Relaxed point defects in Nb3AlC (Cmcm)

Each is one defect in a periodic cell, named by the atoms that it adds and removes. Nearby atoms may have rearranged, and its site needn't be the most stable one. Unless it was free, the lattice is the bulk crystal's, which may come from another functional.

Cu in place of one Nb atom (Al12C12CuNb35), relaxed in r2SCAN:
60
Lattice="-9.7414 0 0 0 -10.8667 0 4.8707 5.4333 8.5321" pbc="T T T"
C -6.503 -10.849 0.008
C -3.238 -10.849 0.008
C -4.871 -5.457 0.015
C -8.11 -5.408 0.001
C -1.632 -5.408 0.001
C 0 -0.017 0.023
Nb -6.524 -6.876 0.448
Nb -3.218 -6.876 0.448
Nb 0 -6.79 0.37
Nb -8.126 -1.424 0.406
Nb -4.871 -1.388 0.386
Nb -1.616 -1.424 0.406
Al -8.296 -8.276 2.133
Al -1.446 -8.276 2.133
Al -4.871 -8.219 2.133
Nb -4.871 -4.963 2.133
Nb -8.117 -4.893 2.133
Nb -1.624 -4.893 2.133
Al -6.461 -2.756 2.133
Al -3.28 -2.756 2.133
Al 0 -2.778 2.133
Cu 0 0.231 2.133
Nb -6.538 0.534 2.133
Nb -3.204 0.534 2.133
Nb -6.524 -6.876 3.818
Nb -3.218 -6.876 3.818
Nb 0 -6.79 3.896
Nb -4.871 -1.388 3.88
Nb -1.616 -1.424 3.86
Nb 1.616 -1.424 3.86
C 0 -0.017 4.243
C -4.871 -5.457 4.252
C -1.632 -5.408 4.265
C 1.632 -5.408 4.265
C -6.503 0.018 4.259
C -3.238 0.018 4.259
Nb -6.48 -4.008 4.654
Nb -3.261 -4.008 4.654
Nb 0 -3.965 4.691
Nb -4.871 1.448 4.674
Nb -1.57 1.396 4.663
Nb 1.57 1.396 4.663
Nb -4.871 -5.99 6.336
Nb -1.633 -5.9 6.407
Nb 1.633 -5.9 6.407
Al -1.671 -2.671 6.417
Al 1.671 -2.671 6.417
Al -4.871 -2.638 6.398
Nb -3.238 -0.467 6.392
Nb 3.238 -0.467 6.392
Al -3.199 2.762 6.381
Al 0 2.795 6.4
Al 3.199 2.762 6.381
Nb 0 -0.557 6.462
Nb -3.3 -4.037 8.135
Nb 0 -3.985 8.124
Nb 3.3 -4.037 8.135
Nb -1.61 1.425 8.144
Nb 1.61 1.425 8.144
Nb -4.871 1.469 8.108

Cu in place of one Al atom (Al11C12CuNb36), relaxed in r2SCAN:
60
Lattice="-9.7414 0 0 0 -10.8667 0 4.8707 5.4333 8.5321" pbc="T T T"
C -6.503 -0.014 0.007
C -3.239 -0.014 0.007
C 0 -0.003 0.017
Nb -6.493 -6.858 0.393
Nb -3.249 -6.858 0.393
Nb 0 -6.856 0.405
Nb -8.141 -1.435 0.418
Nb -4.871 -1.435 0.409
Nb -1.601 -1.435 0.418
Al -8.108 -8.19 2.133
Al -4.871 -8.193 2.133
Al -1.633 -8.19 2.133
Nb -8.137 -4.923 2.133
Nb -4.871 -4.922 2.133
Nb -1.604 -4.923 2.133
Al -6.512 -2.776 2.133
Al -3.229 -2.776 2.133
Cu 0 -2.793 2.133
Nb -6.491 0.51 2.133
Nb -3.25 0.51 2.133
Nb 0 0.542 2.133
Nb -1.601 -1.435 3.848
Nb 1.601 -1.435 3.848
Nb -6.493 -6.858 3.873
Nb -3.249 -6.858 3.873
Nb 0 -6.856 3.861
Nb -4.871 -1.435 3.857
C 0 -0.003 4.249
C -4.871 -5.427 4.271
C -1.623 -5.426 4.268
C 1.623 -5.426 4.268
C -6.503 -0.014 4.259
C -3.239 -0.014 4.259
Nb -6.5 -3.998 4.66
Nb -3.242 -3.998 4.66
Nb 0 -4.003 4.668
Nb -4.871 1.419 4.662
Nb -1.626 1.425 4.669
Nb 1.626 1.425 4.669
Nb -4.871 -5.932 6.407
Nb -1.625 -5.944 6.403
Nb 1.625 -5.944 6.403
Al -4.871 -2.669 6.398
Al -1.614 -2.665 6.398
Al 1.614 -2.665 6.398
Nb -3.245 -0.51 6.396
Nb 0 -0.498 6.391
Nb 3.245 -0.51 6.396
Al -3.256 2.768 6.4
Al 0 2.764 6.4
Al 3.256 2.768 6.4
Nb -3.244 -4.009 8.129
Nb 0 -4.015 8.136
Nb 3.244 -4.009 8.129
Nb -4.871 1.43 8.13
Nb -1.629 1.436 8.138
Nb 1.629 1.436 8.138
C -3.247 0.007 8.531
C 0 0.006 8.527
C 3.247 0.007 8.531

Cu in place of one C atom (Al12C11CuNb36), relaxed in r2SCAN:
60
Lattice="-9.7414 0 0 0 -10.8667 0 4.8707 5.4333 8.5321" pbc="T T T"
C -6.464 -10.864 0.001
C -8.109 -5.431 0.001
C -4.867 -5.431 0
C -1.624 -5.431 0.002
Cu -9.737 0.002 0.004
C -3.269 0.002 0.002
Nb -6.489 -6.86 0.387
Nb -3.244 -6.86 0.388
Nb 0.004 -6.847 0.442
Nb -7.937 -1.528 0.418
Nb -1.796 -1.529 0.418
Nb -4.867 -1.421 0.412
Al -8.096 -8.189 2.135
Al -4.867 -8.195 2.126
Al -1.637 -8.19 2.135
Nb -4.867 -4.962 2.132
Nb -8.115 -4.901 2.13
Nb -1.618 -4.901 2.13
Al 0.004 -2.709 2.087
Nb -6.487 0.511 2.144
Nb -3.246 0.511 2.144
Al -6.438 -2.795 2.179
Al -3.295 -2.794 2.179
Nb 0.004 0.58 2.315
Nb 0.004 -6.876 3.847
Nb -6.503 -6.873 3.856
Nb -3.23 -6.873 3.856
Nb -4.867 -1.422 3.911
Nb -1.631 -1.439 3.862
Nb 1.639 -1.439 3.863
C -4.866 -5.413 4.214
C -1.618 -5.439 4.257
C 1.627 -5.439 4.257
C -6.489 0.01 4.278
C -3.244 0.01 4.278
C 0.004 -0.014 4.321
Nb 0.004 -4.008 4.624
Nb -6.501 -3.99 4.672
Nb -3.232 -3.99 4.673
Nb -4.866 1.448 4.686
Nb -1.633 1.444 4.68
Nb 1.642 1.445 4.68
Nb -4.867 -6.005 6.222
Nb -1.616 -5.94 6.391
Nb 1.625 -5.941 6.391
Al -4.867 -2.719 6.448
Al -1.567 -2.635 6.356
Al 1.575 -2.635 6.357
Nb -3.244 -0.529 6.405
Nb 0.004 -0.467 6.403
Nb 3.252 -0.528 6.405
Al -3.227 2.762 6.4
Al 0.004 2.767 6.409
Al 3.236 2.761 6.4
Nb 0.004 -4.008 8.123
Nb -3.066 -3.899 8.116
Nb 3.075 -3.9 8.117
Nb -4.867 1.419 8.095
Nb -1.619 1.433 8.147
Nb 1.627 1.432 8.147

Be in place of one Nb atom (Al12BeC12Nb35), relaxed in r2SCAN:
60
Lattice="-9.7414 0 0 0 -10.8667 0 4.8707 5.4333 8.5321" pbc="T T T"
C -6.502 -10.848 0.009
C -3.24 -10.848 0.009
C -4.871 -5.462 0.004
C 0 -0.012 0.063
Nb -6.524 -6.875 0.444
Nb -3.218 -6.875 0.444
Nb 0 -6.786 0.367
Nb -8.125 -1.425 0.416
Nb -4.871 -1.387 0.387
Nb -1.616 -1.425 0.416
Al -8.3 -8.264 2.133
Al -1.442 -8.264 2.133
Al -4.871 -8.21 2.133
Nb -4.871 -4.974 2.133
Nb -8.116 -4.893 2.133
Nb -1.626 -4.893 2.133
Al -6.453 -2.765 2.133
Al -3.288 -2.765 2.133
Al 0 -2.782 2.133
Be 0 0.13 2.133
Nb -6.546 0.547 2.133
Nb -3.195 0.547 2.133
Nb -6.524 -6.875 3.822
Nb -3.218 -6.875 3.822
Nb 0 -6.786 3.9
Nb -4.871 -1.387 3.879
Nb -1.616 -1.425 3.85
Nb 1.616 -1.425 3.85
C 0 -0.012 4.203
C -4.871 -5.462 4.262
C -1.632 -5.405 4.267
C 1.632 -5.405 4.267
C -6.502 0.018 4.257
C -3.24 0.018 4.257
Nb -6.479 -4.008 4.659
Nb -3.263 -4.008 4.659
Nb 0 -3.961 4.693
Nb -1.572 1.397 4.65
Nb 1.572 1.397 4.65
Nb -4.871 1.451 4.676
Nb -4.871 -5.983 6.363
Nb -1.632 -5.898 6.409
Nb 1.632 -5.898 6.409
Al -1.672 -2.668 6.418
Al 1.672 -2.668 6.418
Al -4.871 -2.639 6.403
Nb -3.238 -0.464 6.389
Nb 0 -0.55 6.435
Nb 3.238 -0.464 6.389
Al -3.199 2.765 6.38
Al 0 2.795 6.395
Al 3.199 2.765 6.38
Nb -3.299 -4.036 8.148
Nb 0 -3.982 8.122
Nb 3.299 -4.036 8.148
Nb -1.608 1.425 8.139
Nb 1.608 1.425 8.139
Nb -4.871 1.472 8.105
C -3.238 0.028 8.531
C 3.238 0.028 8.531

Be in place of one Al atom (Al11BeC12Nb36), relaxed in r2SCAN:
60
Lattice="-9.7414 0 0 0 -10.8667 0 4.8707 5.4333 8.5321" pbc="T T T"
C -8.119 -5.42 0.008
C -1.622 -5.42 0.008
C -6.506 -0.018 0.006
C -3.235 -0.018 0.006
C 0 -0.02 0.017
Nb -6.499 -6.859 0.402
Nb -3.242 -6.859 0.402
Nb 0 -6.847 0.406
Nb -4.871 -1.431 0.383
Nb -8.147 -1.461 0.461
Nb -1.594 -1.461 0.461
Al -8.115 -8.203 2.133
Al -4.871 -8.199 2.133
Al -1.627 -8.203 2.133
Nb -4.871 -4.944 2.133
Nb -8.15 -4.841 2.133
Nb -1.591 -4.841 2.133
Al -6.464 -2.769 2.133
Al -3.278 -2.769 2.133
Be 0 -2.809 2.133
Nb -6.49 0.5 2.133
Nb -3.251 0.5 2.133
Nb 0 0.523 2.133
Nb -1.594 -1.461 3.805
Nb 1.594 -1.461 3.805
Nb -6.499 -6.859 3.864
Nb -3.242 -6.859 3.864
Nb 0 -6.847 3.86
Nb -4.871 -1.431 3.883
C 0 -0.02 4.249
C -4.871 -5.434 4.275
C -1.622 -5.42 4.258
C 1.622 -5.42 4.258
C -6.506 -0.018 4.261
C -3.235 -0.018 4.261
Nb 0 -3.971 4.62
Nb -6.49 -4.001 4.668
Nb -3.251 -4.001 4.668
Nb -4.871 1.425 4.659
Nb -1.625 1.415 4.668
Nb 1.625 1.415 4.668
Nb -4.871 -5.944 6.409
Nb -1.623 -5.932 6.399
Nb 1.623 -5.932 6.399
Al -4.871 -2.662 6.411
Al -1.621 -2.669 6.395
Al 1.621 -2.669 6.395
Nb -3.247 -0.499 6.399
Nb 0 -0.511 6.39
Nb 3.247 -0.499 6.399
Al -3.25 2.764 6.404
Al 0 2.771 6.387
Al 3.25 2.764 6.404
Nb -3.246 -4.018 8.13
Nb 0 -4.008 8.139
Nb 3.246 -4.018 8.13
Nb -1.62 1.432 8.13
Nb 1.62 1.432 8.13
Nb -4.871 1.463 8.178
C 0 -0.001 8.523

Be in place of one C atom (Al12BeC11Nb36), relaxed in r2SCAN:
60
Lattice="-9.7414 0 0 0 -10.8667 0 4.8707 5.4333 8.5321" pbc="T T T"
Be -9.737 -10.864 0.002
C -6.474 -10.864 0.001
C -8.113 -5.431 0.002
C -4.867 -5.431 0.002
C -1.62 -5.431 0.002
C -3.259 0.002 0.002
Nb -6.493 -6.857 0.403
Nb -3.24 -6.857 0.403
Nb 0.004 -6.853 0.431
Nb -8.02 -1.481 0.403
Nb -1.713 -1.482 0.404
Nb -4.867 -1.425 0.407
Al -8.11 -8.202 2.14
Al -4.867 -8.203 2.131
Al -1.623 -8.202 2.14
Nb -8.119 -4.903 2.13
Nb -4.867 -4.93 2.13
Nb -1.614 -4.903 2.13
Al 0.004 -2.712 2.107
Nb -6.491 0.505 2.139
Nb -3.242 0.505 2.139
Al -6.473 -2.773 2.151
Al -3.26 -2.773 2.151
Nb 0.004 0.521 2.233
Nb -6.498 -6.863 3.858
Nb -3.235 -6.863 3.857
Nb 0.004 -6.864 3.857
Nb -4.867 -1.428 3.883
Nb -1.629 -1.438 3.878
Nb 1.637 -1.438 3.878
C -4.867 -5.42 4.236
C -1.617 -5.432 4.259
C 1.626 -5.432 4.259
C -6.488 0.004 4.276
C -3.245 0.003 4.276
C 0.004 -0.009 4.299
Nb -6.499 -3.991 4.657
Nb -3.234 -3.991 4.658
Nb 0.004 -4.001 4.652
Nb -4.867 1.436 4.678
Nb -1.628 1.434 4.678
Nb 1.636 1.435 4.678
Nb -4.867 -5.95 6.302
Nb -1.621 -5.934 6.396
Nb 1.629 -5.934 6.396
Al -4.867 -2.716 6.428
Al -1.603 -2.656 6.384
Al 1.611 -2.656 6.384
Nb -3.248 -0.525 6.405
Nb 0.004 -0.499 6.406
Nb 3.256 -0.525 6.406
Al -3.24 2.774 6.395
Al 0.004 2.774 6.404
Al 3.248 2.774 6.395
Nb 0.004 -4.004 8.127
Nb -3.15 -3.948 8.132
Nb 3.158 -3.947 8.132
Nb -4.866 1.424 8.105
Nb -1.622 1.429 8.132
Nb 1.63 1.429 8.132

Si in place of one Nb atom (Al12C12Nb35Si), relaxed in r2SCAN:
60
Lattice="-9.7414 0 0 0 -10.8667 0 4.8707 5.4333 8.5321" pbc="T T T"
C -6.504 -10.846 0.013
C -3.237 -10.846 0.013
C -4.871 -5.474 0.01
Nb 0 -6.765 0.35
Nb -8.12 -1.446 0.406
Nb -4.871 -1.385 0.397
Nb -1.622 -1.446 0.406
Nb -6.531 -6.888 0.451
Nb -3.21 -6.888 0.451
Al -8.347 -8.243 2.133
Al -4.871 -8.218 2.133
Al -1.394 -8.243 2.133
Nb -4.871 -4.989 2.133
Nb -8.111 -4.893 2.133
Nb -1.631 -4.893 2.133
Al -6.446 -2.778 2.133
Al -3.295 -2.778 2.133
Al 0 -2.8 2.133
Si 0 0.2 2.133
Nb -6.592 0.575 2.133
Nb -3.149 0.575 2.133
Nb -6.531 -6.888 3.815
Nb -3.21 -6.888 3.815
Nb 0 -6.765 3.916
Nb -4.871 -1.385 3.869
Nb -1.622 -1.446 3.86
Nb 1.622 -1.446 3.86
C -4.871 -5.474 4.256
C -1.64 -5.401 4.269
C 1.64 -5.401 4.269
C -6.504 0.021 4.253
C -3.237 0.021 4.253
C 0 -0.025 4.27
Nb -6.473 -4.015 4.668
Nb -3.268 -4.015 4.668
Nb 0 -3.961 4.697
Nb -1.578 1.406 4.665
Nb 1.578 1.406 4.665
Nb -4.871 1.458 4.663
Nb -4.871 -6.005 6.358
Nb -1.636 -5.892 6.413
Nb 1.636 -5.892 6.413
Al -1.675 -2.673 6.419
Al 1.675 -2.673 6.419
Al -4.871 -2.625 6.399
Nb 0 -0.572 6.44
Nb -3.235 -0.459 6.386
Nb 3.235 -0.459 6.386
Al -3.196 2.76 6.379
Al 0 2.808 6.4
Al 3.196 2.76 6.379
Nb -3.293 -4.027 8.133
Nb 0 -3.975 8.135
Nb 3.293 -4.027 8.133
Nb -1.602 1.418 8.13
Nb 1.602 1.418 8.13
Nb -4.871 1.473 8.101
C -3.23 0.033 8.529
C 3.23 0.033 8.529
C -4.871 5.408 8.528

Si in place of one Al atom (Al11C12Nb36Si), relaxed in r2SCAN:
60
Lattice="-9.7414 0 0 0 -10.8667 0 4.8707 5.4333 8.5321" pbc="T T T"
C -8.119 -5.426 0.01
C -1.623 -5.426 0.01
C 0 -0.013 0.01
Nb -6.5 -6.865 0.4
Nb -3.242 -6.865 0.4
Nb 0 -6.854 0.409
Nb -4.871 -1.422 0.361
Nb -8.128 -1.455 0.459
Nb -1.614 -1.455 0.459
Al -8.111 -8.208 2.133
Al -4.871 -8.203 2.133
Al -1.631 -8.208 2.133
Nb -4.871 -4.981 2.133
Nb -8.122 -4.856 2.133
Nb -1.62 -4.856 2.133
Al -6.415 -2.769 2.133
Al -3.326 -2.769 2.133
Si 0 -2.787 2.133
Nb -6.491 0.491 2.133
Nb -3.251 0.491 2.133
Nb 0 0.517 2.133
Nb -1.614 -1.455 3.807
Nb 1.614 -1.455 3.807
Nb -6.5 -6.865 3.866
Nb -3.242 -6.865 3.866
Nb 0 -6.854 3.857
Nb -4.871 -1.422 3.905
C -4.871 -5.44 4.278
C -1.623 -5.426 4.256
C 1.623 -5.426 4.256
C -6.5 -0.003 4.268
C -3.242 -0.003 4.268
C 0 -0.013 4.256
Nb 0 -3.976 4.617
Nb -6.485 -4.005 4.67
Nb -3.257 -4.005 4.67
Nb -4.871 1.436 4.667
Nb -1.625 1.419 4.668
Nb 1.625 1.419 4.668
Nb -4.871 -5.948 6.408
Nb -1.622 -5.925 6.393
Nb 1.622 -5.925 6.393
Al -4.871 -2.659 6.414
Al -1.628 -2.668 6.389
Al 1.628 -2.668 6.389
Nb -3.248 -0.491 6.405
Nb 0 -0.514 6.39
Nb 3.248 -0.491 6.405
Al -3.243 2.765 6.409
Al 0 2.774 6.384
Al 3.243 2.765 6.409
Nb -3.246 -4.014 8.131
Nb 0 -3.997 8.132
Nb 3.246 -4.014 8.131
Nb -1.614 1.428 8.128
Nb 1.614 1.428 8.128
Nb -4.871 1.457 8.181
C 0 -0.006 8.52
C -1.629 5.43 8.531
C 1.629 5.43 8.531

Si in place of one C atom (Al12C11Nb36Si), relaxed in r2SCAN:
60
Lattice="-9.7414 0 0 0 -10.8667 0 4.8707 5.4333 8.5321" pbc="T T T"
C -8.115 -5.433 0
C -4.871 -5.433 0
C -1.626 -5.433 0
C -6.462 0 0
C -3.28 0 0
Si 0 0 0
Nb -6.494 -6.86 0.396
Nb -3.248 -6.86 0.396
Nb 0 -6.848 0.417
Nb -7.968 -1.535 0.418
Nb -1.774 -1.535 0.418
Nb -4.871 -1.44 0.402
Al -8.107 -8.196 2.132
Al -4.871 -8.205 2.127
Al -1.634 -8.196 2.132
Nb -4.871 -4.954 2.116
Nb -8.12 -4.907 2.124
Nb -1.622 -4.907 2.124
Al 0 -2.731 2.11
Nb -6.489 0.504 2.144
Nb -3.252 0.504 2.144
Al -6.446 -2.793 2.177
Al -3.295 -2.793 2.177
Nb 0 0.564 2.313
Nb -6.509 -6.874 3.849
Nb -3.232 -6.874 3.849
Nb 0 -6.875 3.853
Nb -4.871 -1.418 3.9
Nb -1.632 -1.433 3.862
Nb 1.632 -1.433 3.862
C -4.871 -5.42 4.192
C -1.621 -5.44 4.251
C 1.621 -5.44 4.251
C -6.492 0.007 4.281
C -3.249 0.007 4.281
C 0 -0.013 4.341
Nb 0 -4.015 4.632
Nb -6.503 -4.001 4.67
Nb -3.238 -4.001 4.67
Nb -4.871 1.441 4.68
Nb -1.639 1.441 4.683
Nb 1.639 1.441 4.683
Nb -4.871 -5.997 6.219
Nb -1.618 -5.937 6.388
Nb 1.618 -5.937 6.388
Al -4.871 -2.702 6.422
Al -1.576 -2.641 6.355
Al 1.576 -2.641 6.355
Nb -3.249 -0.527 6.408
Nb 0 -0.479 6.416
Nb 3.249 -0.527 6.408
Al -3.236 2.763 6.4
Al 0 2.771 6.405
Al 3.236 2.763 6.4
Nb 0 -3.993 8.13
Nb -3.097 -3.898 8.114
Nb 3.097 -3.898 8.114
Nb -4.871 1.415 8.115
Nb -1.623 1.426 8.136
Nb 1.623 1.426 8.136

Sn in place of one Nb atom (Al12C12Nb35Sn), relaxed in r2SCAN:
60
Lattice="-9.7414 0 0 0 -10.8667 0 4.8707 5.4333 8.5321" pbc="T T T"
C -6.498 -10.852 0.008
C -3.235 -10.852 0.008
C -4.866 -5.451 0.046
C -8.099 -5.402 0
C -1.634 -5.402 0
Nb 0.004 -6.779 0.347
Nb -8.11 -1.464 0.348
Nb -1.623 -1.464 0.348
Nb -4.867 -1.391 0.404
Nb -6.517 -6.876 0.454
Nb -3.216 -6.876 0.453
Al -8.262 -8.158 2.135
Al -4.866 -8.223 2.134
Al -1.471 -8.158 2.135
Nb -8.113 -4.898 2.135
Nb -4.866 -4.944 2.135
Nb -1.62 -4.898 2.135
Al -6.471 -2.759 2.135
Al -3.262 -2.759 2.135
Al 0.004 -2.794 2.135
Sn 0.004 0.321 2.135
Nb -6.583 0.563 2.134
Nb -3.149 0.563 2.134
Nb -6.517 -6.876 3.815
Nb -3.216 -6.876 3.816
Nb 0.004 -6.778 3.922
Nb -1.624 -1.464 3.921
Nb 1.632 -1.464 3.921
Nb -4.867 -1.391 3.865
C -4.866 -5.451 4.224
C -1.634 -5.402 4.269
C 1.643 -5.402 4.269
C -6.499 0.015 4.261
C -3.235 0.015 4.261
C 0.004 -0.052 4.433
Nb -6.475 -4.008 4.673
Nb -3.258 -4.007 4.673
Nb 0.004 -3.971 4.703
Nb -4.866 1.45 4.663
Nb -1.579 1.408 4.681
Nb 1.587 1.408 4.68
Nb -4.866 -6.024 6.297
Nb -1.631 -5.9 6.408
Nb 1.639 -5.9 6.408
Al -1.666 -2.681 6.432
Al 1.675 -2.681 6.432
Al -4.867 -2.624 6.393
Nb -3.231 -0.467 6.393
Nb 3.24 -0.466 6.393
Al -3.196 2.752 6.369
Al 0.004 2.809 6.408
Al 3.204 2.752 6.369
Nb 0.004 -0.591 6.505
Nb -3.284 -4.026 8.12
Nb 0.004 -3.983 8.138
Nb 3.292 -4.026 8.12
Nb -1.604 1.425 8.128
Nb 1.612 1.426 8.128
Nb -4.867 1.463 8.099
C -4.866 -5.485 8.368

Sn in place of one Al atom (Al11C12Nb36Sn), relaxed in r2SCAN:
60
Lattice="-9.7414 0 0 0 -10.8667 0 4.8707 5.4333 8.5321" pbc="T T T"
C 0 -10.848 0.003
Nb -6.485 -6.871 0.387
Nb -3.256 -6.871 0.387
Nb 0 -6.881 0.409
Nb -8.094 -1.398 0.363
Nb -4.871 -1.427 0.403
Nb -1.648 -1.398 0.363
Al -8.099 -8.192 2.133
Al -4.871 -8.201 2.133
Al -1.643 -8.192 2.133
Nb -8.082 -5.01 2.133
Nb -1.659 -5.01 2.133
Nb -4.871 -4.939 2.133
Al -6.483 -2.77 2.133
Al -3.259 -2.77 2.133
Sn 0 -2.784 2.133
Nb -6.494 0.506 2.133
Nb -3.248 0.506 2.133
Nb 0 0.545 2.133
Nb -6.485 -6.871 3.879
Nb -3.256 -6.871 3.879
Nb 0 -6.881 3.857
Nb -4.871 -1.427 3.863
Nb -1.648 -1.398 3.903
Nb 1.648 -1.398 3.903
C -4.871 -5.432 4.269
C -1.629 -5.445 4.271
C 1.629 -5.445 4.271
C -6.486 0.016 4.271
C -3.256 0.016 4.271
C 0 0.019 4.263
Nb -6.496 -4.002 4.661
Nb -3.246 -4.002 4.661
Nb 0 -4.043 4.722
Nb -4.871 1.433 4.682
Nb -1.626 1.444 4.668
Nb 1.626 1.444 4.668
Nb -4.871 -5.925 6.401
Nb -1.624 -5.943 6.398
Nb 1.624 -5.943 6.398
Al -4.871 -2.669 6.393
Al -1.622 -2.659 6.394
Al 1.622 -2.659 6.394
Nb -3.247 -0.51 6.4
Nb 0 -0.492 6.397
Nb 3.247 -0.51 6.4
Al -3.248 2.774 6.404
Al 0 2.764 6.406
Al 3.248 2.774 6.404
Nb -3.245 -3.989 8.13
Nb 0 -4.001 8.116
Nb 3.245 -3.989 8.13
Nb -4.871 1.391 8.076
Nb -1.625 1.431 8.137
Nb 1.625 1.431 8.137
C -1.615 -5.418 8.527
C 1.615 -5.418 8.527
C -3.242 -0.012 8.527
C 0 0.002 8.53
C 3.242 -0.012 8.527

Sn in place of one C atom (Al12C11Nb36Sn), relaxed in r2SCAN:
60
Lattice="-9.7414 0 0 0 -10.8667 0 4.8707 5.4333 8.5321" pbc="T T T"
Sn -9.737 -10.863 0.002
C -8.112 -5.431 0.002
C -4.866 -5.431 0.001
C -1.621 -5.431 0.002
C -6.44 0.002 0.002
C -3.293 0.002 0.002
Nb -6.482 -6.849 0.379
Nb -3.252 -6.849 0.38
Nb 0.004 -6.838 0.438
Nb -7.842 -1.614 0.434
Nb -1.891 -1.613 0.435
Nb -4.866 -1.436 0.408
Al -8.075 -8.17 2.129
Al -4.867 -8.199 2.12
Al -1.658 -8.17 2.13
Nb -4.867 -4.989 2.114
Nb -8.111 -4.894 2.124
Nb -1.622 -4.894 2.124
Al 0.004 -2.717 2.091
Al -6.394 -2.817 2.221
Al -3.34 -2.817 2.221
Nb -6.48 0.509 2.155
Nb -3.253 0.509 2.155
Nb 0.004 0.669 2.434
Nb -6.508 -6.883 3.847
Nb -3.225 -6.883 3.847
Nb 0.004 -6.886 3.844
Nb -4.867 -1.406 3.938
Nb -1.633 -1.432 3.85
Nb 1.641 -1.432 3.851
C -4.867 -5.404 4.162
C -1.619 -5.448 4.247
C 1.627 -5.448 4.247
C -6.49 0.019 4.289
C -3.244 0.019 4.289
C 0.004 -0.025 4.373
Nb 0.004 -4.024 4.595
Nb -6.504 -3.997 4.685
Nb -3.229 -3.997 4.685
Nb -4.867 1.456 4.69
Nb -1.638 1.455 4.688
Nb 1.647 1.455 4.688
Nb -4.866 -6.097 6.102
Al -1.521 -2.612 6.314
Al 1.529 -2.612 6.314
Nb -1.609 -5.939 6.381
Nb 1.617 -5.938 6.381
Al -4.867 -2.711 6.443
Nb -3.24 -0.536 6.411
Nb 3.248 -0.536 6.411
Nb 0.004 -0.438 6.422
Al -3.206 2.742 6.405
Al 3.214 2.743 6.406
Al 0.005 2.77 6.415
Nb 0.004 -3.992 8.128
Nb -2.97 -3.815 8.099
Nb 2.979 -3.815 8.099
Nb -4.867 1.409 8.098
Nb -1.612 1.421 8.154
Nb 1.62 1.421 8.154

Pt in place of one Nb atom (Al12C12Nb35Pt), relaxed in r2SCAN:
60
Lattice="-9.7414 0 0 0 -10.8667 0 4.8707 5.4333 8.5321" pbc="T T T"
C -6.507 -10.85 0.006
C -3.234 -10.85 0.006
C -4.871 -5.462 0.011
C -8.104 -5.403 0.003
C -1.637 -5.403 0.003
C 0 -0.025 0.003
Nb -6.528 -6.882 0.447
Nb -3.214 -6.882 0.447
Nb 0 -6.768 0.376
Nb -8.109 -1.443 0.393
Nb -4.871 -1.387 0.381
Nb -1.633 -1.443 0.393
Al -8.324 -8.283 2.133
Al -1.418 -8.283 2.133
Al -4.871 -8.228 2.133
Nb -4.871 -4.977 2.133
Nb -8.113 -4.88 2.133
Nb -1.628 -4.88 2.133
Al -6.453 -2.759 2.133
Al -3.289 -2.759 2.133
Al 0 -2.769 2.133
Pt 0 0.238 2.133
Nb -6.548 0.527 2.133
Nb -3.193 0.527 2.133
Nb -6.528 -6.882 3.819
Nb -3.214 -6.882 3.819
Nb 0 -6.768 3.89
Nb -4.871 -1.387 3.885
Nb -1.633 -1.443 3.873
Nb 1.633 -1.443 3.873
C -4.871 -5.462 4.255
C -1.637 -5.403 4.263
C 1.637 -5.403 4.263
C -6.507 0.017 4.26
C -3.234 0.017 4.26
C 0 -0.025 4.263
Nb -6.476 -4.009 4.659
Nb -3.265 -4.009 4.659
Nb 0 -3.959 4.686
Nb -4.871 1.449 4.665
Nb -1.581 1.409 4.664
Nb 1.581 1.409 4.664
Nb -4.871 -5.998 6.341
Nb -1.635 -5.894 6.405
Nb 1.635 -5.894 6.405
Al -1.669 -2.673 6.417
Al 1.669 -2.673 6.417
Al -4.871 -2.63 6.404
Nb -3.236 -0.46 6.393
Nb 3.236 -0.46 6.393
Al -3.201 2.76 6.381
Al 0 2.803 6.394
Al 3.201 2.76 6.381
Nb 0 -0.565 6.457
Nb -3.29 -4.024 8.134
Nb 0 -3.984 8.133
Nb 3.29 -4.024 8.134
Nb -1.606 1.424 8.139
Nb 1.606 1.424 8.139
Nb -4.871 1.475 8.113

Pt in place of one Al atom (Al11C12Nb36Pt), relaxed in r2SCAN:
60
Lattice="-9.7414 0 0 0 -10.8667 0 4.8707 5.4333 8.5321" pbc="T T T"
C -9.737 -10.843 0
C -4.867 -5.419 0.008
C -6.489 -0.003 0.004
C -3.244 -0.004 0.005
Nb -6.481 -6.862 0.387
Nb -3.251 -6.86 0.388
Nb 0.004 -6.869 0.409
Nb -8.133 -1.403 0.365
Nb -4.867 -1.438 0.427
Nb -1.6 -1.405 0.367
Al -8.096 -8.188 2.135
Al -4.866 -8.193 2.135
Al -1.638 -8.188 2.134
Nb -8.121 -4.989 2.134
Nb -1.612 -4.984 2.134
Nb -4.867 -4.882 2.134
Al -6.554 -2.768 2.134
Al -3.184 -2.767 2.135
Pt 0.009 -2.753 2.135
Nb -6.488 0.504 2.134
Nb -3.245 0.503 2.134
Nb 0.004 0.545 2.135
Nb -4.867 -1.438 3.842
Nb -6.482 -6.862 3.882
Nb -3.251 -6.86 3.881
Nb 0.004 -6.869 3.86
Nb -1.6 -1.405 3.902
Nb 1.609 -1.403 3.904
C -4.867 -5.419 4.261
C -1.62 -5.432 4.271
C 1.629 -5.433 4.272
C -6.489 -0.003 4.265
C -3.244 -0.004 4.264
C 0.004 0.024 4.27
Nb -6.502 -3.996 4.662
Nb -3.231 -3.995 4.661
Nb 0.005 -4.03 4.678
Nb -4.866 1.417 4.655
Nb -1.629 1.439 4.669
Nb 1.637 1.44 4.669
Nb -1.624 -5.951 6.402
Nb 1.632 -5.953 6.403
Nb -4.867 -5.915 6.397
Al -4.867 -2.673 6.392
Al -1.598 -2.666 6.4
Al 1.607 -2.665 6.4
Nb -3.239 -0.519 6.399
Nb 0.004 -0.482 6.404
Nb 3.247 -0.518 6.399
Al -3.264 2.768 6.401
Al 0.004 2.76 6.409
Al 3.273 2.768 6.401
Nb -3.233 -3.994 8.133
Nb 0.004 -4.016 8.147
Nb 3.241 -3.995 8.132
Nb -4.866 1.403 8.123
Nb -1.632 1.437 8.139
Nb 1.64 1.439 8.141
C -3.242 0.001 8.529
C 3.25 0.002 8.53
